Relaxed structures from a DFT study of these cases:
- tetraisopropoxohafnium adsorbed on a full inhibitor layer of bis(dimethylamino)dimethylsilane (bound by SiMe2(NMe2)2 + H* → SiC4H12N* + C2H7N; 2.1 per nm²) on amorphous SiO2 with 4.1 OH per nm²
- the reaction O-H* + Hf(OiPr)4 → O-Hf(OiPr)3* + iPrOH (Hf(OiPr)4 = tetraisopropoxohafnium) at a full inhibitor layer of bis(dimethylamino)dimethylsilane (bound by SiMe2(NMe2)2 + H* → SiC4H12N* + C2H7N; 2.1 per nm²) on amorphous SiO2 with 4.1 OH per nm²
- the reaction O-[C4H12NSi]* + Hf(OiPr)4 → O-Hf(OiPr)3* + [C4H12NSi]OiPr (Hf(OiPr)4 = tetraisopropoxohafnium) at a full inhibitor layer of bis(dimethylamino)dimethylsilane (bound by SiMe2(NMe2)2 + H* → SiC4H12N* + C2H7N; 2.1 per nm²) on amorphous SiO2 with 4.1 OH per nm²
- tetraisopropoxohafnium adsorbed on a full inhibitor layer of bis(dimethylamino)dimethylsilane (bound by SiMe2(NMe2)2 + H* → SiC4H12N* + C2H7N; 2.1 per nm²), less one molecule per cell, on amorphous SiO2 with 4.1 OH per nm²
- the reaction O-H* + Hf(OiPr)4 → O-Hf(OiPr)3* + iPrOH (Hf(OiPr)4 = tetraisopropoxohafnium) at a full inhibitor layer of bis(dimethylamino)dimethylsilane (bound by SiMe2(NMe2)2 + H* → SiC4H12N* + C2H7N; 2.1 per nm²), less one molecule per cell, on amorphous SiO2 with 4.1 OH per nm²
- the reaction O-[C4H12NSi]* + Hf(OiPr)4 → O-Hf(OiPr)3* + [C4H12NSi]OiPr (Hf(OiPr)4 = tetraisopropoxohafnium) at a full inhibitor layer of bis(dimethylamino)dimethylsilane (bound by SiMe2(NMe2)2 + H* → SiC4H12N* + C2H7N; 2.1 per nm²), less one molecule per cell, on amorphous SiO2 with 4.1 OH per nm²

They can include metastable forms and reference structures, such as a clean host or a free molecule. Learned potentials proposed many of the starting structures, and made any amorphous part.

A slab (C24H73HfN3O64Si32), relaxed in r2SCAN+rVV10 with the first 34 atoms held:
197
Lattice="12.0481 0 0 -0.1842 12.0409 0 0 0 32.5" pbc="T T F"
H 6.495 8.504 6
H 1.397 2.37 6.221
H 5.891 4.253 6.189
H 11.44 11.547 6.236
O 0.269 11.591 6.618
O 0.771 2.226 6.933
O 8.161 3.645 7.092
H 10.633 4.226 7.212
Si 6.606 3.958 7.436
Si 6.571 8.685 7.449
Si 0.771 0.764 7.654
O 7.192 10.182 7.744
H 2.94 4.14 7.884
Si 9.444 3.98 8.027
O 5.941 2.668 8.148
O 7.549 7.546 8.092
O 5.076 8.57 8.086
O 2.237 0.405 8.21
O 6.488 5.182 8.481
O 9.145 0.083 8.704
O 11.695 0.874 8.784
O 9.067 5.368 8.81
O 3.884 10.753 8.875
O 9.703 2.679 8.951
Si 7.654 6.183 8.968
Si 7.948 10.878 9.001
Si 3.326 0.06 9.347
Si 10.2 1.178 9.301
Si 4.285 9.267 9.312
O 8.806 9.659 9.647
O 2.968 8.441 9.835
O 6.863 11.426 10.101
O 5.329 9.28 10.562
O 2.308 11.819 10.685
Si 3.006 4.292 9.334
O 3.001 5.888 9.469
O 4.472 1.163 9.661
Si 5.364 2.515 9.666
O 4.377 3.743 9.991
O 1.796 3.596 10.162
O 7.303 6.466 10.514
Si 2.847 7.023 10.576
O 6.536 2.625 10.794
O 10.349 1.1 10.904
Si 9.188 9.475 11.216
O 1.412 6.802 11.298
O 10.667 10.027 11.462
O 11.735 3.255 11.593
O 4.138 7.031 11.573
Si 1.301 3.313 11.684
O 9.012 7.964 11.737
Si 7.098 11.489 11.706
O 9.045 3.162 11.813
Si 4.983 8.392 11.912
O 7.972 0.853 12.022
Si 10.456 2.34 11.956
Si 7.606 2.423 12
Si 7.679 7.063 11.958
Si 2.005 0.299 12.131
O 8.148 10.338 12.111
O 1.99 1.932 12.229
O 0.307 11.857 12.331
O 6.411 7.937 12.525
O 1.696 4.581 12.652
O 5.857 11.35 12.736
Si 1.155 6.12 12.754
Si 11.434 10.614 12.755
O 4 9.247 12.863
O 8.004 5.899 13.007
O 0.323 9.383 13.222
O 11.683 6.143 13.323
O 2.737 11.608 13.254
O 10.736 1.781 13.439
H 4.94 5.707 13.387
O 7.048 2.721 13.493
O 1.917 7.166 13.757
O 10.365 11.198 13.844
Si 3.358 10.272 13.942
H 5.135 4.072 14.004
C 4.785 5.073 14.26
Si 1.131 8.502 14.315
H 3.707 5.029 14.429
H 7.891 10.217 14.359
Si 5.928 11.303 14.39
Si 10.268 0.649 14.488
Si 8.497 5.752 14.549
O 8.699 0.932 14.766
O 9.177 4.31 14.791
O 9.662 6.859 14.839
Si 7.357 1.84 14.85
Si 11.249 6.553 14.862
O 2.284 9.482 14.869
O 7.108 10.33 14.908
O 4.535 10.711 14.937
O 6.158 0.763 14.981
O -0.004 7.926 15.312
H 8.75 3.792 15.5
O 7.248 6.015 15.531
Si 5.638 5.759 15.747
H 5.259 8.169 15.664
O 11.068 0.754 15.875
H 1.551 1.038 15.893
O 11.709 5.412 15.881
O 7.441 2.787 16.146
H 4.011 3.36 16.166
H 10.469 9.546 16.16
H 2.683 11.934 16.209
H 3.827 7.365 16.305
C 4.919 7.366 16.322
H 6.692 3.434 16.434
C 1.969 0.354 16.632
H 9.102 10.471 16.802
H 1.497 3.392 17.037
N 5.591 4.496 16.989
C 10.151 10.203 16.968
N 0.818 11.372 16.984
C 4.34 3.744 17.132
Si 11.186 11.734 17.119
H 11.932 2.744 17.256
H 5.244 7.624 17.333
H 2.093 6.374 17.399
H 2.211 9.856 17.415
H 5.01 11.668 17.392
H 2.293 0.946 17.505
Si -0.064 5.187 17.501
H 8.948 6.46 17.481
H 7.494 11.87 17.505
C 0.597 3.47 17.65
H 3.539 4.361 17.56
H 5.78 10.088 17.576
H 4.493 2.892 17.8
H 10.396 7.4 17.825
H 0.825 7.477 17.898
H 10.173 9.646 17.909
C 1.384 10.393 17.893
C 1.196 6.458 18.018
H 8.963 3.965 18.102
C 5.598 11.044 18.067
H 6.967 5.548 18.193
C 9.764 6.594 18.204
H 0.627 9.661 18.184
C 6.082 4.92 18.306
H 6.328 1.691 18.382
N 10.535 5.378 18.399
C 6.907 11.724 18.424
C 10.911 0.508 18.734
H 9.89 0.897 18.698
H 0.862 3.194 18.672
C 9.72 4.265 18.844
H 1.777 10.856 18.813
H 6.361 4.048 18.906
H 5.321 5.487 18.856
H 11.582 1.316 19.024
H 5.012 10.868 18.974
C 6.859 1.036 19.074
H 10.341 3.395 19.056
H 1.487 6.321 19.062
H 9.325 6.944 19.147
H 7.804 1.515 19.335
O 7.656 10.893 19.283
H 10.757 11.788 19.521
H 5.647 8.06 19.644
H 11.553 8.255 19.744
H 9.19 4.529 19.769
H 6.265 0.92 19.986
H 7.4 6.468 20.605
H 4.399 7.291 20.648
C 5.16 8.075 20.623
O 10.058 9.345 20.581
C 11.234 8.589 20.741
H 4.666 9.041 20.74
H 0.414 10.365 20.748
Hf 8.364 10.2 20.927
H 9.57 1.929 21.18
H 10.188 6.738 21.151
C 0.278 9.46 21.34
H 1.229 8.921 21.368
C 6.908 6.531 21.58
C 10.964 7.361 21.596
H 6.202 5.702 21.665
H 11.869 6.759 21.696
C 6.199 7.87 21.714
O 7.143 8.91 21.672
H 7.964 2.094 21.909
C 9.025 1.969 22.127
O 8.582 11.629 22.191
H 11.302 0.415 22.277
H 7.668 6.423 22.355
H 0.011 9.75 22.359
H 10.636 7.668 22.593
H 9.371 2.839 22.689
H 5.701 7.911 22.693
C 9.264 0.688 22.911
C 10.739 0.479 23.212
H 11.139 1.304 23.804
H 10.702 11.592 23.767
H 8.71 0.743 23.859

A slab (C24H73HfN3O64Si32), relaxed in r2SCAN+rVV10 with the first 34 atoms held:
197
Lattice="12.0481 0 0 -0.1842 12.0409 0 0 0 32.5" pbc="T T F"
H 6.495 8.504 6
H 1.397 2.37 6.221
H 5.891 4.253 6.189
H 11.44 11.547 6.236
O 0.269 11.591 6.618
O 0.771 2.226 6.933
O 8.161 3.645 7.092
H 10.633 4.226 7.212
Si 6.606 3.958 7.436
Si 6.571 8.685 7.449
Si 0.771 0.764 7.654
O 7.192 10.182 7.744
H 2.94 4.14 7.884
Si 9.444 3.98 8.027
O 5.941 2.668 8.148
O 7.549 7.546 8.092
O 5.076 8.57 8.086
O 2.237 0.405 8.21
O 6.488 5.182 8.481
O 9.145 0.083 8.704
O 11.695 0.874 8.784
O 9.067 5.368 8.81
O 3.884 10.753 8.875
O 9.703 2.679 8.951
Si 7.654 6.183 8.968
Si 7.948 10.878 9.001
Si 3.326 0.06 9.347
Si 10.2 1.178 9.301
Si 4.285 9.267 9.312
O 8.806 9.659 9.647
O 2.968 8.441 9.835
O 6.863 11.426 10.101
O 5.329 9.28 10.562
O 2.308 11.819 10.685
Si 3.003 4.294 9.336
O 2.996 5.89 9.475
O 4.472 1.163 9.661
Si 5.363 2.517 9.666
O 4.375 3.744 9.989
O 1.795 3.599 10.171
O 7.3 6.468 10.513
Si 2.847 7.025 10.582
O 6.536 2.632 10.795
O 10.352 1.1 10.904
Si 9.193 9.47 11.213
O 1.416 6.805 11.314
O 10.682 10.003 11.447
O 11.734 3.256 11.601
O 4.141 7.033 11.577
Si 1.3 3.314 11.691
O 9.009 7.961 11.736
Si 7.102 11.489 11.706
O 9.046 3.158 11.822
Si 4.982 8.397 11.913
O 7.973 0.856 12.011
Si 10.457 2.336 11.961
Si 7.604 2.424 12.001
Si 7.671 7.068 11.957
Si 2.009 0.296 12.133
O 8.16 10.343 12.108
O 1.987 1.93 12.233
O 0.312 11.844 12.325
O 6.411 7.95 12.525
O 1.692 4.579 12.664
Si 11.448 10.593 12.739
O 5.864 11.35 12.741
Si 1.157 6.121 12.768
O 3.999 9.255 12.861
O 7.979 5.906 13.013
O 0.344 9.369 13.212
O 11.684 6.154 13.338
O 2.741 11.611 13.26
O 10.749 1.761 13.437
O 7.044 2.714 13.496
H 4.769 5.907 13.625
O 1.921 7.156 13.782
O 10.366 11.166 13.819
Si 3.365 10.276 13.948
H 5.099 4.237 14.073
Si 1.141 8.504 14.325
H 7.884 10.192 14.332
C 4.723 5.192 14.447
Si 5.936 11.297 14.396
Si 10.271 0.614 14.466
Si 8.502 5.758 14.543
O 8.703 0.9 14.731
O 9.204 4.321 14.747
H 3.666 5.071 14.697
Si 7.373 1.822 14.844
O 9.652 6.885 14.825
Si 11.237 6.583 14.868
O 2.298 9.477 14.874
O 7.113 10.313 14.897
O 4.543 10.709 14.946
O 6.171 0.753 14.995
O -0.004 7.944 15.324
H 8.767 3.772 15.427
O 7.287 6.002 15.565
O 11.063 0.688 15.86
O 11.641 5.445 15.909
Si 5.694 5.786 15.902
H 5.465 8.207 15.935
H 1.633 0.793 15.953
O 7.512 2.773 16.132
H 10.22 9.533 16.141
H 1.568 3.331 16.203
H 4.139 3.312 16.266
H 6.779 3.437 16.436
H 2.673 11.623 16.379
C 5.117 7.406 16.594
C 1.941 0.074 16.713
H 0.044 2.659 16.747
H 4.033 7.484 16.668
H 2.377 6.14 16.798
H 8.94 10.555 16.808
N 0.715 11.125 16.932
C 0.87 3.305 17.046
C 9.964 10.203 16.963
N 5.719 4.454 17.069
Si 11.126 11.647 17.096
C 4.53 3.614 17.237
Si 0.306 5.031 17.334
H 9.669 4.049 17.426
H 2.051 9.591 17.44
H 9.756 6.504 17.517
H 2.193 0.632 17.63
H 5.537 7.603 17.583
C 1.707 6.194 17.661
H 4.799 2.707 17.787
H 3.733 4.122 17.793
H 1.381 7.229 17.766
C 1.166 10.093 17.847
H 1.376 2.867 17.903
H 9.962 9.616 17.886
H 0.387 9.341 17.99
H 7.209 5.4 18.214
C 10.098 4.088 18.435
C 6.331 4.77 18.363
C 10.372 6.481 18.424
H 11.093 7.298 18.386
N 11.079 5.188 18.57
H 2.265 5.924 18.56
C 10.997 0.481 18.708
H 10.582 3.139 18.653
H 9.972 0.858 18.769
H 1.437 10.497 18.837
H 11.68 1.315 18.879
H 6.653 3.849 18.859
H 5.634 5.292 19.032
H 9.289 4.232 19.15
H 9.724 6.643 19.289
H 10.948 11.813 19.531
H 1.995 2.014 19.656
H 1.768 8.408 19.979
O 0.776 3.546 20.219
H 11.457 9.19 20.244
H 3.389 3.98 20.259
H 8.12 5.416 20.527
O 0.576 6.854 20.505
C 1.757 2.597 20.563
C 1.166 8.08 20.841
C 3.031 3.292 21.028
Hf 11.883 5.119 20.963
C 0.077 9.111 21.104
H 3.823 2.568 21.237
H 0.303 1.165 21.261
O 9.972 5.113 21.32
H 0.5 10.098 21.305
H 8.225 3.145 21.504
C 8.597 5.27 21.512
C 1.223 1.634 21.613
H 1.952 0.85 21.834
H 2.827 3.865 21.936
H 2.817 7.13 21.86
H 8.777 7.387 21.891
C 2.091 7.925 22.039
H 11.532 8.804 21.97
C 8.016 4.011 22.134
H 2.63 8.854 22.237
H 6.934 4.097 22.261
C 8.317 6.51 22.349
H 7.243 6.687 22.436
H 1.004 2.178 22.533
O 0.5 4.978 22.774
H 1.511 7.662 22.927
H 8.47 3.838 23.113
H 8.732 6.388 23.351
C 0.616 5.175 24.155
H 11.237 6.797 24.165
H 1.481 5.832 24.335
H 1.772 3.375 24.462
H 10.547 5.211 24.532
H 0.026 3.174 24.691
C 11.414 5.857 24.69
C 0.871 3.849 24.854
H 11.506 6.066 25.758
H 0.997 3.995 25.928

A slab (C24H73HfN3O64Si32), relaxed in r2SCAN+rVV10 with the first 34 atoms held:
197
Lattice="12.0481 0 0 -0.1842 12.0409 0 0 0 32.5" pbc="T T F"
H 6.495 8.504 6
H 1.397 2.37 6.221
H 5.891 4.253 6.189
H 11.44 11.547 6.236
O 0.269 11.591 6.618
O 0.771 2.226 6.933
O 8.161 3.645 7.092
H 10.633 4.226 7.212
Si 6.606 3.958 7.436
Si 6.571 8.685 7.449
Si 0.771 0.764 7.654
O 7.192 10.182 7.744
H 2.94 4.14 7.884
Si 9.444 3.98 8.027
O 5.941 2.668 8.148
O 7.549 7.546 8.092
O 5.076 8.57 8.086
O 2.237 0.405 8.21
O 6.488 5.182 8.481
O 9.145 0.083 8.704
O 11.695 0.874 8.784
O 9.067 5.368 8.81
O 3.884 10.753 8.875
O 9.703 2.679 8.951
Si 7.654 6.183 8.968
Si 7.948 10.878 9.001
Si 3.326 0.06 9.347
Si 10.2 1.178 9.301
Si 4.285 9.267 9.312
O 8.806 9.659 9.647
O 2.968 8.441 9.835
O 6.863 11.426 10.101
O 5.329 9.28 10.562
O 2.308 11.819 10.685
Si 3.008 4.297 9.336
O 3.008 5.894 9.473
O 4.472 1.163 9.661
Si 5.364 2.514 9.664
O 4.378 3.742 9.993
O 1.797 3.61 10.173
O 7.304 6.468 10.514
Si 2.855 7.025 10.584
O 6.547 2.623 10.779
O 10.356 1.102 10.905
Si 9.194 9.472 11.214
O 1.422 6.802 11.31
O 10.677 10.02 11.451
O 11.739 3.26 11.604
O 4.143 7.03 11.586
Si 1.305 3.321 11.695
O 9.015 7.962 11.736
Si 7.101 11.488 11.704
O 9.052 3.16 11.813
Si 4.982 8.397 11.917
O 7.972 0.853 12.022
Si 10.462 2.34 11.961
Si 7.61 2.425 11.988
Si 7.672 7.072 11.959
Si 2.009 0.302 12.134
O 8.156 10.34 12.109
O 1.994 1.936 12.23
O 0.311 11.857 12.335
O 6.415 7.96 12.523
O 1.699 4.585 12.671
Si 11.437 10.611 12.748
O 5.854 11.344 12.726
Si 1.162 6.129 12.768
O 3.991 9.259 12.854
O 7.978 5.916 13.022
O 0.33 9.384 13.221
O 11.687 6.164 13.329
O 2.745 11.619 13.259
O 10.745 1.775 13.443
O 7.033 2.731 13.47
O 1.922 7.173 13.775
O 10.348 11.19 13.821
Si 3.366 10.28 13.945
H 5.103 4.758 14.218
Si 1.137 8.517 14.326
H 7.878 10.19 14.3
Si 5.934 11.301 14.38
Si 10.26 0.637 14.48
Si 8.486 5.793 14.56
O 8.702 0.96 14.771
Si 7.347 1.849 14.825
H 4.45 3.218 14.792
O 9.155 4.346 14.801
O 9.659 6.903 14.815
Si 11.24 6.593 14.86
O 2.294 9.491 14.873
O 7.129 10.343 14.888
O 4.546 10.712 14.94
O 6.16 0.762 14.96
C 4.552 4.281 15.032
H 3.546 4.719 15.074
H 4.366 7.253 15.129
O -0.003 7.952 15.325
H 8.678 3.811 15.466
O 7.271 6.088 15.557
O 11.064 0.692 15.869
O 11.643 5.448 15.892
H 5.497 8.339 15.938
H 1.649 0.755 15.986
O 7.379 2.831 16.102
C 4.883 7.444 16.074
H 1.622 3.318 16.179
H 6.589 3.489 16.177
H 10.183 9.549 16.166
N 5.275 4.442 16.303
H 2.663 11.565 16.432
H 0.045 2.692 16.625
Si 5.984 6.038 16.561
C 1.935 0.035 16.753
H 2.396 6.197 16.762
H 4.126 7.67 16.828
H 8.908 10.587 16.818
C 0.88 3.295 16.984
C 9.927 10.225 16.983
N 0.689 11.104 16.962
H 4.472 2.69 17.136
Si 11.108 11.655 17.113
Si 0.338 5.025 17.3
C 4.588 3.748 17.397
H 9.697 4.101 17.387
H 1.991 9.55 17.498
H 3.591 4.155 17.597
C 1.726 6.207 17.627
H 9.83 6.541 17.556
H 2.185 0.593 17.672
H 1.37 7.229 17.757
H 1.321 2.816 17.853
H 9.914 9.644 17.91
C 1.109 10.069 17.891
H 0.316 9.33 18.027
H 5.181 3.805 18.31
C 6.562 6.144 18.319
C 10.126 4.096 18.396
H 7.144 7.06 18.449
H 2.293 5.931 18.518
C 10.436 6.474 18.469
H 11.161 7.288 18.485
H 10.585 3.128 18.582
N 11.133 5.17 18.561
H 7.206 5.301 18.585
C 11 0.504 18.723
H 9.985 0.906 18.786
H 11.707 1.321 18.887
H 1.375 10.474 18.882
H 5.73 6.176 19.026
H 9.328 4.246 19.122
H 9.775 6.586 19.333
H 2.437 2.256 19.489
H 10.937 11.837 19.55
H 1.765 8.362 19.859
O 1.027 3.588 20.112
H 3.551 4.374 20.165
C 2.131 2.767 20.42
O 0.611 6.835 20.534
C 1.366 7.984 20.814
H 11.673 9.257 20.754
C 3.303 3.61 20.906
Hf -0.036 5.041 20.916
H 0.9 1.112 21.056
H 4.19 2.993 21.074
H 8.465 3.656 21.093
H 7.742 6.028 21.215
O 10.101 4.859 21.273
H 3.174 6.886 21.253
C 1.734 1.705 21.436
C 0.466 9.051 21.419
H 2.57 1.034 21.649
H 1.012 9.982 21.589
C 2.543 7.648 21.718
H 3.038 4.109 21.84
C 8.93 4.333 21.832
H 3.153 8.533 21.913
C 7.953 5.463 22.125
H 1.422 2.186 22.366
H 0.068 8.7 22.375
H 7.01 5.077 22.52
O 0.601 4.82 22.729
H 2.18 7.251 22.668
H 9.981 2.739 22.842
H 8.386 6.146 22.861
C 9.254 3.52 23.078
H 8.355 3.048 23.484
H 9.683 4.169 23.845
C 0.615 4.752 24.129
H 2.472 3.646 24.203
H 2.662 5.402 24.327
H 11.022 6.144 24.314
H 0.015 3.879 24.436
H 0.575 6.883 24.456
C 2.04 4.554 24.626
C -0.021 6.005 24.716
H 2.065 4.473 25.715
H -0.084 5.94 25.805

A slab (C12H45N3O60Si32), relaxed in r2SCAN+rVV10 with the first 34 atoms held:
152
Lattice="12.0481 0 0 -0.1842 12.0409 0 0 0 27.5" pbc="T T F"
H 6.495 8.504 6
H 1.397 2.37 6.221
H 5.891 4.253 6.189
H 11.44 11.547 6.235
O 0.269 11.591 6.618
O 0.771 2.226 6.933
O 8.161 3.645 7.092
H 10.633 4.226 7.212
Si 6.606 3.958 7.436
Si 6.571 8.685 7.449
Si 0.771 0.764 7.654
O 7.192 10.182 7.743
H 2.94 4.14 7.884
Si 9.444 3.98 8.027
O 5.941 2.668 8.148
O 7.549 7.546 8.092
O 5.076 8.57 8.086
O 2.237 0.405 8.21
O 6.488 5.182 8.481
O 9.145 0.083 8.704
O 11.695 0.874 8.784
O 9.067 5.368 8.81
O 3.884 10.753 8.875
O 9.703 2.679 8.951
Si 7.654 6.183 8.968
Si 7.948 10.878 9
Si 3.326 0.06 9.347
Si 10.2 1.178 9.301
Si 4.285 9.267 9.312
O 8.806 9.659 9.647
O 2.968 8.441 9.835
O 6.863 11.426 10.101
O 5.329 9.28 10.562
O 2.308 11.819 10.685
Si 3.013 4.299 9.334
O 3.016 5.895 9.471
O 4.47 1.164 9.659
Si 5.364 2.515 9.666
O 4.381 3.746 9.989
O 1.803 3.615 10.171
O 7.305 6.463 10.516
Si 2.854 7.026 10.58
O 6.533 2.624 10.796
O 10.35 1.092 10.902
Si 9.183 9.469 11.216
O 1.414 6.807 11.294
O 10.674 9.992 11.457
O 11.727 3.272 11.56
O 4.133 7.039 11.592
Si 1.292 3.323 11.683
Si 7.096 11.5 11.705
O 9.047 3.167 11.762
O 9 7.96 11.751
Si 10.455 2.351 11.93
Si 4.978 8.402 11.921
O 7.966 0.865 12.036
Si 7.611 2.439 11.996
Si 7.666 7.06 11.965
Si 1.997 0.298 12.13
O 8.151 10.349 12.104
O 1.967 1.934 12.224
O 0.301 11.842 12.315
O 6.408 7.945 12.525
O 1.659 4.59 12.668
Si 1.141 6.139 12.749
Si 11.427 10.605 12.746
O 5.845 11.364 12.721
O 4.004 9.264 12.876
O 7.962 5.892 13.022
O 11.658 6.199 13.299
O 0.31 9.386 13.258
O 2.719 11.611 13.262
O 10.759 1.796 13.41
O 7.097 2.786 13.493
H 4.972 5.475 13.668
O 1.899 7.171 13.77
O 10.336 11.198 13.805
Si 3.368 10.29 13.959
Si 1.131 8.512 14.343
H 7.914 10.294 14.315
Si 5.939 11.347 14.378
Si 10.289 0.656 14.452
O 9.344 4.199 14.511
Si 8.555 5.624 14.504
H 4.897 3.962 14.561
C 4.727 5.037 14.64
O 8.741 0.97 14.774
Si 7.402 1.897 14.849
H 3.662 5.207 14.807
Si 11.233 6.577 14.846
O 6.209 0.806 14.947
O 9.633 6.799 14.883
O 2.298 9.482 14.886
O 7.129 10.372 14.868
O 4.545 10.764 14.94
H 10.134 4.147 15.066
H 5.863 8.126 15.084
O -0.011 7.915 15.341
H 2.094 3.533 15.482
O 7.375 5.571 15.591
O 11.168 0.734 15.791
O 11.611 5.342 15.811
H 0.66 2.624 15.986
Si 5.754 5.835 15.961
C 5.535 7.671 16.02
H 7.502 3.737 16.116
H 1.818 0.584 16.154
O 7.346 2.785 16.184
H 4.486 7.935 16.177
C 1.434 3.316 16.328
H 2.439 6.457 16.353
H 10.007 9.712 16.391
H 2.64 11.29 16.728
H 4.329 3.492 16.789
H 6.119 8.145 16.811
H 8.802 10.912 16.87
Si 0.645 4.857 16.974
C 1.769 11.907 16.963
H 2.027 2.804 17.087
C 9.78 10.492 17.122
N 0.59 11.065 17.097
Si 11.085 11.814 17.144
C 1.902 6.197 17.268
N 5.458 5.118 17.484
H 1.707 9.374 17.611
C 4.796 3.85 17.705
H 9.927 5.335 17.659
H 1.429 7.103 17.652
H 2.189 0.425 17.885
H 5.499 3.079 18.043
H 2.654 5.872 17.992
H -0.015 9.261 17.992
C 0.841 9.936 17.978
H 9.681 10.017 18.101
N 11.736 4.534 18.365
H 11.721 1.792 18.477
H 4.011 3.952 18.47
H 6.654 6.542 18.466
C 11.038 0.944 18.568
H 10.022 1.351 18.574
C 10.419 5.092 18.6
C 6.148 5.597 18.666
H 6.904 4.876 19.01
H 1.064 10.239 19.014
H 9.79 4.365 19.129
H 10.454 6.006 19.213
H 1.339 3.719 19.379
H 11.215 0.458 19.531
H 5.446 5.761 19.494
C 0.376 4.19 19.594
H 11.834 3.475 20.18
H 0.566 5.068 20.23

A slab (C12H45N3O60Si32), relaxed in r2SCAN+rVV10 with the first 34 atoms held:
152
Lattice="12.0481 0 0 -0.1842 12.0409 0 0 0 27.5" pbc="T T F"
H 6.495 8.504 6
H 1.397 2.37 6.221
H 5.891 4.253 6.189
H 11.44 11.547 6.235
O 0.269 11.591 6.618
O 0.771 2.226 6.933
O 8.161 3.645 7.092
H 10.633 4.226 7.212
Si 6.606 3.958 7.436
Si 6.571 8.685 7.449
Si 0.771 0.764 7.654
O 7.192 10.182 7.743
H 2.94 4.14 7.884
Si 9.444 3.98 8.027
O 5.941 2.668 8.148
O 7.549 7.546 8.092
O 5.076 8.57 8.086
O 2.237 0.405 8.21
O 6.488 5.182 8.481
O 9.145 0.083 8.704
O 11.695 0.874 8.784
O 9.067 5.368 8.81
O 3.884 10.753 8.875
O 9.703 2.679 8.951
Si 7.654 6.183 8.968
Si 7.948 10.878 9
Si 3.326 0.06 9.347
Si 10.2 1.178 9.301
Si 4.285 9.267 9.312
O 8.806 9.659 9.647
O 2.968 8.441 9.835
O 6.863 11.426 10.101
O 5.329 9.28 10.562
O 2.308 11.819 10.685
Si 3.011 4.298 9.333
O 3.024 5.894 9.464
O 4.472 1.162 9.659
Si 5.363 2.514 9.666
O 4.378 3.741 9.99
O 1.798 3.618 10.17
O 7.307 6.462 10.517
Si 2.858 7.023 10.574
O 6.532 2.626 10.796
O 10.343 1.086 10.903
Si 9.181 9.47 11.217
O 1.416 6.806 11.279
O 10.671 9.998 11.457
O 11.723 3.258 11.564
O 4.136 7.036 11.586
Si 1.287 3.322 11.682
Si 7.091 11.498 11.705
O 9.046 3.16 11.773
O 9.001 7.962 11.753
Si 10.451 2.339 11.939
Si 4.978 8.4 11.919
O 7.957 0.863 12.041
Si 7.606 2.437 11.999
Si 7.668 7.059 11.966
Si 1.995 0.299 12.129
O 8.148 10.348 12.105
O 1.97 1.935 12.223
O 0.296 11.85 12.31
O 6.409 7.943 12.525
O 1.641 4.593 12.663
Si 1.128 6.144 12.732
Si 11.425 10.611 12.744
O 5.837 11.357 12.716
O 4 9.259 12.872
O 7.971 5.892 13.023
O 11.634 6.234 13.248
O 0.312 9.395 13.253
O 2.71 11.606 13.263
O 10.752 1.789 13.425
O 7.086 2.787 13.494
H 4.93 5.508 13.563
O 1.887 7.166 13.761
O 10.335 11.199 13.807
Si 3.36 10.283 13.955
Si 1.124 8.509 14.335
H 7.89 10.27 14.291
H 4.912 3.963 14.403
Si 5.928 11.342 14.374
Si 10.269 0.648 14.463
O 9.325 4.176 14.53
C 4.708 5.029 14.52
Si 8.547 5.607 14.51
H 3.638 5.157 14.7
O 8.719 0.963 14.768
Si 7.384 1.893 14.849
Si 11.24 6.566 14.815
O 6.191 0.802 14.941
O 9.638 6.765 14.904
O 2.293 9.473 14.883
O 7.121 10.369 14.863
O 4.536 10.757 14.937
H 10.178 4.149 14.983
H 5.884 8.137 15.101
O -0.023 7.913 15.327
O 7.34 5.556 15.568
O 11.717 5.308 15.698
O 11.108 0.708 15.831
Si 5.703 5.804 15.878
C 5.469 7.637 15.978
H 4.405 7.882 16.037
H 7.468 3.726 16.127
H 1.717 0.688 16.162
O 7.326 2.771 16.19
H 1.72 3.261 16.183
H 10.121 9.584 16.231
H 4.19 3.474 16.584
H 2.624 11.412 16.613
H 0.185 2.562 16.665
H 8.839 10.689 16.74
H 5.959 8.082 16.847
H 2.496 6.05 16.887
C 1.74 11.976 16.921
C 0.966 3.255 16.976
C 9.834 10.313 16.992
N 0.608 11.073 17.065
Si 11.054 11.708 17.123
Si 0.321 4.967 17.206
N 5.336 5.051 17.367
H 10.112 3.405 17.536
C 4.619 3.803 17.53
C 1.677 6.167 17.603
H 1.351 7.206 17.571
H 1.812 9.433 17.55
H 9.114 4.859 17.708
H 2.18 0.453 17.859
H 1.435 2.865 17.881
H 5.278 3.003 17.889
H 9.742 9.786 17.945
C 0.928 9.954 17.934
H 0.101 9.242 17.961
C 9.917 4.268 18.176
H 3.8 3.921 18.251
N 11.122 5.056 18.377
H 6.504 6.427 18.448
C 10.869 0.67 18.649
H 9.842 1.046 18.624
C 5.945 5.502 18.602
H 2.091 5.968 18.595
H 10.147 6.915 18.722
H 11.535 1.526 18.765
H 6.644 4.752 19.001
H 1.154 10.264 18.968
H 9.535 3.888 19.131
C 10.875 6.232 19.188
H 5.186 5.691 19.373
H 11.798 6.784 19.361
H 10.968 0.047 19.542
H 10.473 5.941 20.165
